Relaxed structures: Fm-3m BaO(100) on Pca21 Bi2MoO6(100)

6 cells of BaO(100) on 1 of Bi2MoO6(100), with [001] along [001]; the film is strained by −0.8% and −2.2% in the plane and +1.3% along its normal. The learned potential PET-MAD placed the film on the substrate, for up to three pairs of terminations. DFT then relaxed up to 6 Å on each side of the interface, with the rest of the substrate held and the rest of the film rigid, and the same atoms of each slab alone.

The interface (42 Ba, 28 Bi, 14 Mo and 126 O atoms), relaxed in r2SCAN+rVV10:
210
Lattice="5.4732 0 0 0 16.1837 0 0 0 51.2" pbc="T T F"
O 1.388 3.936 6.577
O 3.586 8.004 6.659
O 0.902 16.088 6.69
O 3.848 11.896 7.041
O 0.733 13.335 6.994
O 3.807 5.182 7.272
Bi 5.079 6.893 7.486
Bi 2.241 14.816 7.557
Mo 2.512 4.048 7.857
Mo 5.298 12.094 7.944
Bi 0.128 1.257 8.148
O 0.443 10.417 8.12
O 2.944 2.338 8.194
Bi 2.868 9.384 8.153
O 1.526 4.748 9.177
O 4.346 7.994 9.238
O 1.915 12.646 9.195
O 1.549 16.076 9.259
O 4.31 16.15 9.314
O 1.623 8.059 9.358
O 4.697 12.695 9.52
O 4.221 4.329 9.735
O 0.606 2.365 10.236
O 3.387 10.49 10.232
Bi 2.805 1.182 10.576
Bi 0.122 9.237 10.615
Mo 2.813 12.214 10.645
Mo 0.114 4.093 10.773
Bi 2.712 6.739 10.815
Bi 5.445 14.879 10.845
O 0.563 5.871 11.191
O 3.238 13.934 11.187
O 1.498 11.825 11.763
O 2.051 3.772 11.851
O 1.563 0.031 12.015
O 4.346 8.113 12.017
O 4.282 0.02 12.137
O 1.613 8.12 12.125
O 4.769 3.781 12.325
O 4.203 11.854 12.422
O 0.512 13.889 13.083
O 3.339 5.826 13.152
Bi 2.755 14.916 13.341
Mo 2.839 4.055 13.407
Bi 0.076 6.828 13.359
Bi 2.813 9.356 13.55
Mo 0.102 12.129 13.502
Bi 0.018 1.268 13.568
O 3.249 2.294 13.826
O 0.602 10.358 13.757
O 1.467 4.33 14.488
O 2.032 12.403 14.584
O 4.35 8.064 14.784
O 1.545 16.163 14.773
O 1.613 8.064 14.863
O 4.282 16.163 14.874
O 4.769 12.403 15.062
O 4.203 4.33 15.159
O 0.512 2.294 15.82
O 3.339 10.358 15.889
Bi 2.755 1.268 16.078
Bi 0.076 9.356 16.096
Mo 2.839 12.129 16.144
Mo 0.102 4.055 16.239
Bi 2.813 6.828 16.287
Bi 0.018 14.916 16.305
O 0.602 5.826 16.494
O 3.249 13.889 16.564
O 1.467 11.854 17.225
O 2.032 3.781 17.322
O 1.545 0.02 17.51
O 4.35 8.12 17.521
O 4.282 0.02 17.611
O 1.613 8.12 17.6
O 4.769 3.781 17.799
O 4.203 11.854 17.896
O 3.339 5.826 18.627
O 0.512 13.889 18.557
Bi 0.076 6.828 18.834
Bi 2.755 14.916 18.815
Mo 2.839 4.055 18.881
Bi 0.018 1.268 19.043
Bi 2.813 9.356 19.024
Mo 0.102 12.129 18.976
O 0.602 10.358 19.231
O 3.249 2.294 19.301
O 1.467 4.33 19.962
O 2.032 12.403 20.059
O 4.352 8.042 20.287
O 1.623 8.053 20.322
O 1.556 16.162 20.28
O 4.307 16.154 20.337
O 4.767 12.381 20.522
O 4.202 4.368 20.627
O 3.269 10.304 21.246
O 0.455 2.293 21.302
Bi 2.749 1.283 21.578
Bi 0.021 9.383 21.588
Mo 2.854 12.069 21.608
Bi 2.813 6.92 21.741
Mo 0.037 4.02 21.758
Bi 0.05 15.015 21.78
O 0.68 5.744 22.05
O 3.382 13.781 22.13
O 1.595 11.869 22.814
O 4.229 0.025 23.015
O 1.992 3.581 22.963
O 1.549 8.117 23.021
O 1.536 0.073 23.066
O 4.311 8.156 23.068
O 4.452 11.447 23.137
O 4.621 3.834 23.262
Bi 0.176 6.905 24.141
Bi 2.873 14.988 24.15
O 0.2 13.944 24.302
Mo 5.228 12.237 24.516
Mo 2.549 4.107 24.562
O 2.972 5.835 24.63
Bi 2.405 9.617 25.037
Bi 5.158 1.488 25.1
O 1.046 4.054 25.442
O 3.583 2.957 25.543
O 0.936 11.232 25.471
O 0.84 8.352 25.589
O 3.86 12.38 25.582
O 3.658 0.134 25.652
O 2.803 9.56 27.111
O 0.055 1.457 27.189
Ba 2.436 6.716 27.636
Ba 5.142 14.776 27.69
Ba 2.571 1.44 27.776
Ba 5.188 4.228 27.816
Ba 5.308 9.561 27.768
Ba 2.439 12.306 27.872
O 5.107 6.803 28.047
O 2.325 14.874 28.073
O 2.528 4.214 28.152
O 5.282 12.246 28.202
O 2.527 1.435 30.569
O 5.225 4.055 30.619
Ba 5.199 6.824 30.601
O 2.444 6.932 30.584
O 5.26 9.52 30.572
Ba 2.448 14.923 30.62
O 5.154 15.019 30.55
Ba 5.237 1.439 30.698
Ba 2.48 4.177 30.656
Ba 2.499 9.522 30.716
O 2.491 12.151 30.655
Ba 5.213 12.258 30.689
Ba 2.483 1.44 33.445
O 5.22 1.44 33.445
O 2.483 4.137 33.445
Ba 5.22 4.137 33.445
Ba 2.483 6.835 33.445
O 5.22 6.835 33.445
O 2.483 9.532 33.445
Ba 5.22 9.532 33.445
Ba 2.483 12.229 33.445
O 5.22 12.229 33.445
O 2.483 14.927 33.445
Ba 5.22 14.927 33.445
O 2.483 1.44 36.239
Ba 5.22 1.44 36.239
Ba 2.483 4.137 36.239
O 5.22 4.137 36.239
O 2.483 6.835 36.239
Ba 5.22 6.835 36.239
Ba 2.483 9.532 36.239
O 5.22 9.532 36.239
O 2.483 12.229 36.239
Ba 5.22 12.229 36.239
Ba 2.483 14.927 36.239
O 5.22 14.927 36.239
Ba 2.483 1.44 39.032
O 5.22 1.44 39.032
O 2.483 4.137 39.032
Ba 5.22 4.137 39.032
Ba 2.483 6.835 39.032
O 5.22 6.835 39.032
O 2.483 9.532 39.032
Ba 5.22 9.532 39.032
Ba 2.483 12.229 39.032
O 5.22 12.229 39.032
O 2.483 14.927 39.032
Ba 5.22 14.927 39.032
Ba 5.222 1.442 41.839
Ba 2.486 4.139 41.839
Ba 5.222 6.836 41.839
Ba 2.486 9.534 41.839
Ba 5.222 12.231 41.839
Ba 2.486 14.928 41.839
O 2.474 1.44 41.901
O 5.211 4.138 41.901
O 2.474 6.835 41.901
O 5.211 9.532 41.901
O 2.474 12.23 41.901
O 5.211 14.927 41.901
O 5.217 1.429 44.452
O 2.48 4.126 44.452
O 5.217 6.824 44.452
O 2.48 9.521 44.452
O 5.217 12.218 44.452
O 2.48 14.915 44.452
Ba 2.483 1.437 44.608
Ba 5.219 4.134 44.608
Ba 2.483 6.832 44.608
Ba 5.219 9.529 44.608
Ba 2.483 12.226 44.608
Ba 5.219 14.924 44.608

The strained slab of Fm-3m BaO(100) alone (42 Ba and 42 O atoms), relaxed in r2SCAN+rVV10:
84
Lattice="5.4732 0 0 0 16.1837 0 0 0 30.24" pbc="T T F"
Ba 2.506 1.42 6.762
Ba 5.243 4.117 6.762
Ba 2.506 6.815 6.763
Ba 5.244 9.512 6.763
Ba 2.507 12.209 6.763
Ba 5.243 14.906 6.762
O 5.235 1.417 6.912
O 2.499 4.115 6.913
O 5.236 6.812 6.913
O 2.496 9.51 6.913
O 5.236 12.206 6.913
O 2.499 14.905 6.912
O 2.505 1.42 9.435
O 5.242 4.117 9.434
O 2.505 6.815 9.435
O 5.242 9.512 9.435
O 2.505 12.209 9.435
O 5.241 14.906 9.434
Ba 5.243 1.42 9.524
Ba 2.506 4.118 9.525
Ba 5.243 6.815 9.525
Ba 2.507 9.512 9.525
Ba 5.243 12.21 9.525
Ba 2.506 14.907 9.524
Ba 2.507 1.423 12.331
O 5.243 1.423 12.331
O 2.507 4.12 12.331
Ba 5.243 4.12 12.331
Ba 2.507 6.817 12.331
O 5.243 6.817 12.331
O 2.507 9.515 12.331
Ba 5.243 9.515 12.331
Ba 2.507 12.212 12.331
O 5.243 12.212 12.331
O 2.507 14.909 12.331
Ba 5.243 14.909 12.331
O 2.507 1.423 15.125
Ba 5.243 1.423 15.125
Ba 2.507 4.12 15.125
O 5.243 4.12 15.125
O 2.507 6.817 15.125
Ba 5.243 6.817 15.125
Ba 2.507 9.515 15.125
O 5.243 9.515 15.125
O 2.507 12.212 15.125
Ba 5.243 12.212 15.125
Ba 2.507 14.909 15.125
O 5.243 14.909 15.125
Ba 2.507 1.423 17.919
O 5.243 1.423 17.919
O 2.507 4.12 17.919
Ba 5.243 4.12 17.919
Ba 2.507 6.817 17.919
O 5.243 6.817 17.919
O 2.507 9.515 17.919
Ba 5.243 9.515 17.919
Ba 2.507 12.212 17.919
O 5.243 12.212 17.919
O 2.507 14.909 17.919
Ba 5.243 14.909 17.919
Ba 5.246 1.425 20.725
Ba 2.509 4.122 20.725
Ba 5.246 6.819 20.725
Ba 2.509 9.516 20.725
Ba 5.246 12.214 20.725
Ba 2.509 14.911 20.725
O 2.498 1.423 20.787
O 5.234 4.12 20.787
O 2.498 6.818 20.787
O 5.234 9.515 20.787
O 2.498 12.212 20.787
O 5.234 14.91 20.787
O 5.24 1.412 23.338
O 2.504 4.109 23.338
O 5.24 6.806 23.338
O 2.504 9.504 23.338
O 5.24 12.201 23.338
O 2.504 14.898 23.338
Ba 2.506 1.42 23.494
Ba 5.243 4.117 23.494
Ba 2.506 6.814 23.494
Ba 5.243 9.512 23.494
Ba 2.506 12.209 23.494
Ba 5.243 14.906 23.494

The interface (42 Ba, 28 Bi, 14 Mo and 126 O atoms), relaxed in r2SCAN+rVV10:
210
Lattice="5.4732 0 0 0 16.1837 0 0 0 51.2" pbc="T T F"
O 1.624 3.781 6.546
O 3.43 8.178 6.653
O 3.705 16.052 6.744
O 3.981 12.137 6.925
O 0.824 13.597 7.227
O 3.804 5.355 7.255
Bi 5.026 7.144 7.385
Bi 5.065 1.064 7.789
O 0.509 10.443 7.813
Mo 2.658 4.096 7.857
Mo 5.419 12.181 7.877
Bi 2.826 14.689 8.075
Bi 2.803 9.565 8.16
O 3.338 2.436 8.254
O 1.557 4.737 9.092
O 1.487 16.095 9.077
O 4.358 8.046 9.206
O 1.954 12.257 9.186
O 1.628 8.136 9.298
O 4.222 16.116 9.395
O 4.722 12.564 9.505
O 4.208 4.489 9.743
O 0.53 2.418 10.112
O 3.418 10.359 10.398
Bi 2.562 1.271 10.473
Bi 0.109 9.263 10.61
Mo 0.1 4.115 10.741
Bi 2.722 6.794 10.74
Mo 2.841 12.104 10.684
Bi 5.439 14.885 10.855
O 3.192 13.905 11.062
O 0.62 5.869 11.157
O 2.038 3.732 11.827
O 1.507 11.815 11.81
O 1.528 0.029 11.969
O 4.361 8.111 11.992
O 4.282 0.02 12.109
O 1.613 8.12 12.098
O 4.769 3.781 12.297
O 4.203 11.854 12.394
O 3.339 5.826 13.125
O 0.512 13.889 13.055
Bi 0.076 6.828 13.332
Bi 2.755 14.916 13.314
Mo 2.839 4.055 13.38
Bi 0.018 1.268 13.541
Bi 2.813 9.356 13.522
Mo 0.102 12.129 13.475
O 0.602 10.358 13.729
O 3.249 2.294 13.799
O 1.467 4.33 14.46
O 2.032 12.403 14.557
O 1.545 16.163 14.745
O 1.613 8.064 14.835
O 4.35 8.064 14.756
O 4.282 16.163 14.846
O 4.769 12.403 15.035
O 4.203 4.33 15.131
O 0.512 2.294 15.792
O 3.339 10.358 15.862
Bi 2.755 1.268 16.051
Bi 0.076 9.356 16.069
Mo 2.839 12.129 16.117
Mo 0.102 4.055 16.212
Bi 2.813 6.828 16.259
Bi 0.018 14.916 16.278
O 0.602 5.826 16.467
O 3.249 13.889 16.536
O 1.467 11.854 17.197
O 2.032 3.781 17.294
O 1.545 0.02 17.482
O 4.35 8.12 17.494
O 4.282 0.02 17.584
O 1.613 8.12 17.572
O 4.769 3.781 17.772
O 4.203 11.854 17.869
O 0.512 13.889 18.53
O 3.339 5.826 18.599
Bi 0.076 6.828 18.806
Bi 2.755 14.916 18.788
Mo 2.839 4.055 18.854
Mo 0.102 12.129 18.949
Bi 0.018 1.268 19.015
Bi 2.813 9.356 18.997
O 0.602 10.358 19.204
O 3.249 2.294 19.273
O 1.467 4.33 19.934
O 2.032 12.403 20.031
O 1.544 16.167 20.201
O 1.65 8.041 20.288
O 4.366 8.042 20.267
O 4.293 16.149 20.375
O 4.219 4.392 20.546
O 4.772 12.425 20.488
O 3.336 10.315 21.189
O 0.429 2.319 21.322
Bi 2.723 1.272 21.508
Bi 0.006 9.411 21.564
Mo 2.868 12.098 21.588
Mo 0.069 4.109 21.674
Bi 2.838 6.928 21.705
Bi 5.396 14.967 21.839
O 0.704 5.83 21.924
O 3.337 13.782 22.131
O 1.638 11.766 22.796
O 1.447 0.155 22.904
O 2.011 3.644 22.894
O 1.608 8.102 23.015
O 4.524 11.5 23.033
O 4.355 8.169 23.107
O 4.23 0.087 23.208
O 4.662 4.005 23.186
Bi 0.137 1.493 24.081
Bi 0.228 6.872 24.121
O 0.482 13.865 24.365
Mo 5.245 12.207 24.477
Mo 2.635 3.975 24.552
O 3.105 5.675 24.836
Bi 2.441 15.037 24.849
Bi 2.451 9.579 24.934
O 3.605 2.632 25.246
O 1.137 3.798 25.438
O 0.791 11.047 25.395
O 3.792 12.452 25.392
O 1.046 0.28 25.566
O 0.994 8.233 25.584
O 2.886 9.638 27.011
O 2.697 14.839 26.988
Ba 2.457 1.656 27.606
Ba 2.501 6.703 27.576
Ba 5.318 15.05 27.639
Ba 5.193 4.137 27.699
Ba 5.388 9.505 27.708
Ba 2.576 12.264 27.773
O 5.076 1.454 28.044
O 2.564 4.203 28.05
O 5.119 6.846 27.965
O 5.438 12.372 28.051
Ba 5.257 6.827 30.512
O 2.504 6.979 30.499
O 5.345 9.571 30.463
O 2.592 12.26 30.494
Ba 5.311 12.289 30.55
O 5.322 14.974 30.471
O 2.486 1.387 30.553
Ba 5.242 1.511 30.555
Ba 2.525 4.176 30.587
O 5.286 4.18 30.587
Ba 2.554 15.005 30.62
Ba 2.572 9.543 30.653
Ba 2.546 1.483 33.359
O 5.283 1.483 33.359
O 2.546 4.18 33.359
Ba 5.283 4.18 33.359
Ba 2.546 6.877 33.359
O 5.283 6.877 33.359
O 2.546 9.575 33.359
Ba 5.283 9.575 33.359
Ba 2.546 12.272 33.359
O 5.283 12.272 33.359
O 2.546 14.969 33.359
Ba 5.283 14.969 33.359
O 2.546 1.483 36.152
Ba 5.283 1.483 36.152
Ba 2.546 4.18 36.152
O 5.283 4.18 36.152
O 2.546 6.877 36.152
Ba 5.283 6.877 36.152
Ba 2.546 9.575 36.152
O 5.283 9.575 36.152
O 2.546 12.272 36.152
Ba 5.283 12.272 36.152
Ba 2.546 14.969 36.152
O 5.283 14.969 36.152
Ba 2.546 1.483 38.946
O 5.283 1.483 38.946
O 2.546 4.18 38.946
Ba 5.283 4.18 38.946
Ba 2.546 6.877 38.946
O 5.283 6.877 38.946
O 2.546 9.575 38.946
Ba 5.283 9.575 38.946
Ba 2.546 12.272 38.946
O 5.283 12.272 38.946
O 2.546 14.969 38.946
Ba 5.283 14.969 38.946
O 2.537 1.483 41.815
Ba 5.285 1.485 41.753
Ba 2.549 4.182 41.753
O 5.274 4.181 41.815
O 2.537 6.878 41.815
Ba 5.285 6.879 41.753
Ba 2.549 9.576 41.753
O 5.274 9.575 41.815
O 2.537 12.272 41.815
Ba 5.285 12.274 41.753
Ba 2.549 14.971 41.753
O 5.274 14.97 41.815
O 5.28 1.472 44.365
O 2.543 4.169 44.365
O 5.28 6.866 44.365
O 2.543 9.564 44.365
O 5.28 12.261 44.365
O 2.543 14.958 44.365
Ba 2.546 1.48 44.522
Ba 5.282 4.177 44.522
Ba 2.546 6.875 44.522
Ba 5.282 9.572 44.522
Ba 2.546 12.269 44.522
Ba 5.282 14.966 44.522

The interface (42 Ba, 28 Bi, 14 Mo and 126 O atoms), relaxed in r2SCAN+rVV10:
210
Lattice="5.4732 0 0 0 16.1837 0 0 0 51.84" pbc="T T F"
O 0.641 2.631 6.524
O 3.973 4.407 6.571
Mo 5.419 3.985 7.423
Bi 2.608 1.427 7.46
O 0.845 5.534 7.617
Bi 2.945 6.802 7.655
O 1.353 0.148 8.53
O 2.049 3.17 8.67
O 4.317 8.051 8.731
O 3.936 0.397 8.796
O 1.659 8 8.807
O 4.774 3.413 9.013
O 4.006 11.87 9.179
O 0.697 13.583 9.322
O 3.322 5.587 9.389
Bi 2.605 14.966 9.792
Bi 0.158 6.933 10.008
Bi 5.423 1.206 10.146
Mo 2.899 3.902 10.128
Bi 2.876 9.364 10.13
Mo 5.433 12.153 10.114
O 0.657 10.473 10.273
O 3.328 2.275 10.76
O 1.552 4.372 11.136
O 2 12.529 11.285
O 4.366 8.083 11.44
O 1.579 16.036 11.357
O 1.621 8.087 11.5
O 4.278 16.048 11.501
O 4.264 4.445 11.738
O 4.766 12.605 11.716
O 3.389 10.415 12.436
O 0.501 2.339 12.453
Bi 2.804 1.132 12.745
Bi 0.058 9.381 12.759
Mo 2.824 12.169 12.776
Mo 0.102 4.055 12.904
Bi 2.813 6.828 12.952
Bi 0.018 14.916 12.971
O 0.602 5.826 13.159
O 3.249 13.889 13.229
O 1.467 11.854 13.89
O 2.032 3.781 13.987
O 1.545 0.02 14.175
O 4.35 8.12 14.186
O 4.282 0.02 14.276
O 1.613 8.12 14.265
O 4.769 3.781 14.464
O 4.203 11.854 14.561
O 0.512 13.889 15.222
O 3.339 5.826 15.292
Mo 2.839 4.055 15.546
Bi 0.076 6.828 15.499
Bi 2.755 14.916 15.48
Mo 0.102 12.129 15.641
Bi 0.018 1.268 15.708
Bi 2.813 9.356 15.689
O 0.602 10.358 15.896
O 3.249 2.294 15.966
O 1.467 4.33 16.627
O 2.032 12.403 16.724
O 4.35 8.064 16.923
O 1.545 16.163 16.912
O 1.613 8.064 17.002
O 4.282 16.163 17.013
O 4.769 12.403 17.201
O 4.203 4.33 17.298
O 0.512 2.294 17.959
O 3.339 10.358 18.029
Bi 2.755 1.268 18.217
Bi 0.076 9.356 18.236
Mo 2.839 12.129 18.284
Mo 0.102 4.055 18.379
Bi 2.813 6.828 18.426
Bi 0.018 14.916 18.445
O 0.602 5.826 18.633
O 3.249 13.889 18.703
O 1.467 11.854 19.364
O 2.032 3.781 19.461
O 1.545 0.02 19.649
O 1.613 8.12 19.739
O 4.35 8.12 19.66
O 4.282 0.02 19.75
O 4.769 3.781 19.938
O 4.203 11.854 20.035
O 0.512 13.889 20.696
O 3.339 5.826 20.766
Mo 2.843 4.035 21.019
Bi 0.05 6.851 20.992
Bi 2.77 14.915 20.953
Bi 5.453 1.252 21.21
Bi 2.839 9.389 21.152
Mo 0.021 12.204 21.158
O 3.257 2.287 21.416
O 0.856 10.656 21.577
O 1.432 4.305 22.061
O 4.38 8.186 22.419
O 1.486 16.047 22.432
O 1.612 8.178 22.474
O 4.265 16.064 22.475
O 4.252 4.309 22.662
O 4.682 12.517 22.672
O 2.163 13.369 23.225
O 0.385 2.181 23.452
O 3.045 10.514 23.567
Mo 0.13 3.994 23.745
Bi 0.157 14.843 23.768
Bi 2.79 1.058 23.939
Bi 2.909 7.043 23.933
Bi 0.243 9.371 23.856
O 0.507 5.846 24.111
Mo 2.794 12.106 24.339
O 2.061 3.785 24.616
O 1.583 8.198 25.168
O 4.378 8.169 25.159
O 1.438 16.016 25.191
O 4.264 16.003 25.238
O 4.73 3.755 25.278
O 4.083 12.629 25.442
O 1.484 11.837 25.487
Bi 0.014 1.329 26.078
Bi 0.148 6.634 26.105
O 3.08 2.061 26.236
O 3.503 5.718 26.189
Mo 2.81 3.955 26.298
O 1.194 4.558 26.82
Ba 5.372 13.968 27.481
Ba 2.707 11.65 27.999
O 0.028 0.651 28.101
O 3.141 3.731 28.19
Ba 2.768 0.488 28.35
O 2.951 14.195 28.513
Ba 5.469 9.22 28.554
O 0.052 11.741 28.629
Ba 2.738 6.596 28.665
O 5.391 6.359 28.834
O 2.777 9.137 28.812
Ba 0.105 3.736 28.876
O 2.757 1.006 30.992
O 0.027 9.107 31.226
Ba 0.023 11.88 31.238
Ba 2.782 14.314 31.179
Ba 0.035 0.804 31.261
O 2.746 6.231 31.314
O 0.083 3.634 31.422
Ba 0.021 6.487 31.429
Ba 2.758 9.222 31.374
Ba 2.798 3.626 31.463
O 2.752 11.775 31.466
O 0.058 14.529 31.528
O 0.036 0.963 34.148
Ba 2.773 0.963 34.148
Ba 0.036 3.66 34.148
O 2.773 3.66 34.148
O 0.036 6.357 34.148
Ba 2.773 6.357 34.148
Ba 0.036 9.055 34.148
O 2.773 9.055 34.148
O 0.036 11.752 34.148
Ba 2.773 11.752 34.148
Ba 0.036 14.449 34.148
O 2.773 14.449 34.148
Ba 0.036 0.963 36.942
O 2.773 0.963 36.942
O 0.036 3.66 36.942
Ba 2.773 3.66 36.942
Ba 0.036 6.357 36.942
O 2.773 6.357 36.942
O 0.036 9.055 36.942
Ba 2.773 9.055 36.942
Ba 0.036 11.752 36.942
O 2.773 11.752 36.942
O 0.036 14.449 36.942
Ba 2.773 14.449 36.942
O 0.036 0.963 39.736
Ba 2.773 0.963 39.736
Ba 0.036 3.66 39.736
O 2.773 3.66 39.736
O 0.036 6.357 39.736
Ba 2.773 6.357 39.736
Ba 0.036 9.055 39.736
O 2.773 9.055 39.736
O 0.036 11.752 39.736
Ba 2.773 11.752 39.736
Ba 0.036 14.449 39.736
O 2.773 14.449 39.736
Ba 0.039 0.965 42.543
Ba 2.775 3.662 42.543
Ba 0.039 6.359 42.543
Ba 2.775 9.057 42.543
Ba 0.039 11.754 42.543
Ba 2.775 14.451 42.543
O 2.764 0.963 42.605
O 0.027 3.661 42.605
O 2.764 6.358 42.605
O 0.027 9.055 42.605
O 2.764 11.752 42.605
O 0.027 14.45 42.605
O 0.034 0.952 45.155
O 2.77 3.649 45.155
O 0.034 6.346 45.155
O 2.77 9.044 45.155
O 0.034 11.741 45.155
O 2.77 14.438 45.155
Ba 2.773 0.96 45.312
Ba 0.036 3.657 45.312
Ba 2.773 6.354 45.312
Ba 0.036 9.052 45.312
Ba 2.773 11.749 45.312
Ba 0.036 14.446 45.312
